Relaxed point defects in MgCd4Te5 (I-4)

Each is one defect in a periodic cell, named by the atoms that it adds and removes. Nearby atoms may have rearranged, and its site needn't be the most stable one. Unless it was free, the lattice is the bulk crystal's, which may come from another functional.

One Te vacancy (Cd24Mg6Te29), relaxed in r2SCAN+rVV10:
59
Lattice="10.2775 0 0 0 10.2775 0 0 0 19.5035" pbc="T T T"
Cd 8.934 4.221 0.367
Cd 1.497 5.657 0.367
Te 8.154 9.297 1.518
Te 2.058 1.138 1.553
Te 6.383 3.252 1.554
Te 3.853 7.077 1.56
Cd 0.8 3.575 2.55
Cd 3.077 9.298 3.129
Cd 7.197 1.138 3.215
Mg 5.089 5.159 3.153
Cd 9.003 7.663 3.555
Te 9.406 2.207 4.628
Te 2.919 4.134 4.589
Te 5.133 0.029 4.802
Te 7.101 6.141 4.854
Te 1.055 8.3 4.891
Cd 3.998 2.136 6.33
Mg 0.017 0.17 6.378
Cd 8.258 4.051 6.431
Cd 2.069 6.102 6.421
Cd 6.135 8.267 6.505
Te 6.1 3.115 8.02
Te 8.278 9.336 8.014
Te 2.032 1.066 8.075
Te 10.267 5.154 8.096
Te 4.092 7.166 8.111
Cd 7.16 1.063 9.688
Mg 5.148 5.129 9.724
Cd 9.249 7.255 9.714
Cd 3.058 9.265 9.724
Cd 1.018 3.108 9.773
Te 7.184 6.169 11.337
Te 9.233 2.028 11.387
Te 3.128 4.102 11.378
Te 1.03 8.226 11.406
Te 5.143 10.268 11.368
Cd 8.221 4.121 13.02
Cd 6.171 8.214 13.042
Mg 10.276 10.268 13.014
Cd 4.109 2.022 13.064
Cd 2.09 6.147 13.051
Te 2.054 0.901 14.674
Te 6.158 3.105 14.703
Te 0.016 5.11 14.67
Te 4.18 7.108 14.732
Te 8.261 9.252 14.662
Cd 7.236 1.045 16.321
Cd 1.087 3.016 16.282
Cd 9.238 7.184 16.33
Mg 5.221 5.11 16.426
Cd 3.036 9.106 16.391
Te 5.166 10.21 17.912
Te 9.323 2.042 17.986
Te 3.079 4.138 17.952
Te 7.352 5.982 18.068
Te 1.019 7.986 18.092
Cd 4.255 2.086 19.501
Cd 6.044 8.035 19.501
Mg 0.085 10.209 19.48
